Pt5PbGe (P4/mmm)

Pt5PbGe was built from Pt5InGe (P4/mmm; itself a constructed crystal) by replacing In by Pb.

Method
The geometry is from r2SCAN (our DFT code, 500 eV cutoff) under symmetry constraints. Values from the hybrid HSE06 (our DFT code), PBEsol (our DFT code) and the machine-learned potential PET-OMAD-S follow a separate relaxation.

Computing times, on virtual CPUs of a shared AMD EPYC server
Method | k-points | One run
r2SCAN (our DFT code) | 9×9×5 | 46 s on 1 CPU
r2SCAN (VASP) | 9×9×5 | not given
PBEsol (our DFT code) | 9×9×5 | 27 s on 1 CPU
r2SCAN+SOC (our DFT code) | 9×9×5 | 78 s on 1 CPU
r2SCAN-L (VASP) | 9×9×5 | not given
HISS (our DFT code) | 7×7×4 | 43 s on 4 CPUs
HSE06 (our DFT code) | 7×7×4 | 40 s on 4 CPUs
PET-OMAD-S | n/a | under 1 s on 1 CPU
One run is the wall time to compute the 7-atom cell from scratch, at fixed geometry with those k-points, plus any analysis of its bands, orbitals and charges, which differs between methods.

HSE06 tends to make a metal's bands too wide and its moments too large, so a GGA is often nearer to measurement. The density of states is a broadened average over interpolated bands, and can be 20% or more from the value at the Fermi level itself.

Properties
Formation energy (eV/atom): r2SCAN gives −0.264, HSE06 gives −0.411, PBEsol gives −0.228, PET-OMAD-S gives −0.222
Volume per atom (Å³): r2SCAN gives 16.88, HSE06 gives 16.72, PBEsol gives 16.61, PET-OMAD-S gives 16.62
Bulk modulus (GPa): r2SCAN gives 194, HSE06 gives 199, PBEsol gives 204, PET-OMAD-S gives 190
Density of states at E_F (states/eV per atom): r2SCAN gives 0.14, HSE06 gives 0.11, PBEsol gives 0.14
Shear modulus (GPa): r2SCAN gives 60, HSE06 gives 67, PBEsol gives 64, PET-OMAD-S gives 49
Debye temperature from elasticity (K): r2SCAN gives 240, HSE06 gives 254, PBEsol gives 249, PET-OMAD-S gives 217

It has no band gap in r2SCAN, and the states at the Fermi level are mainly Pt d. It has none in HISS or HSE06 either.

Stability
At 0 K, PBEsol finds no imaginary vibration at the zone centre.

Structure
The crystal is tetragonal (P4/mmm). Its primitive cell in extended XYZ format, in Å:
7
Lattice="-4.036 0 0 0 -4.036 0 0 0 7.2548" pbc="T T T"
Ge 0 0 3.627
Pb -2.018 -2.018 0
Pt 0 0 0
Pt 0 -2.018 2.131
Pt 0 -2.018 5.124
Pt -2.018 0 2.131
Pt -2.018 0 5.124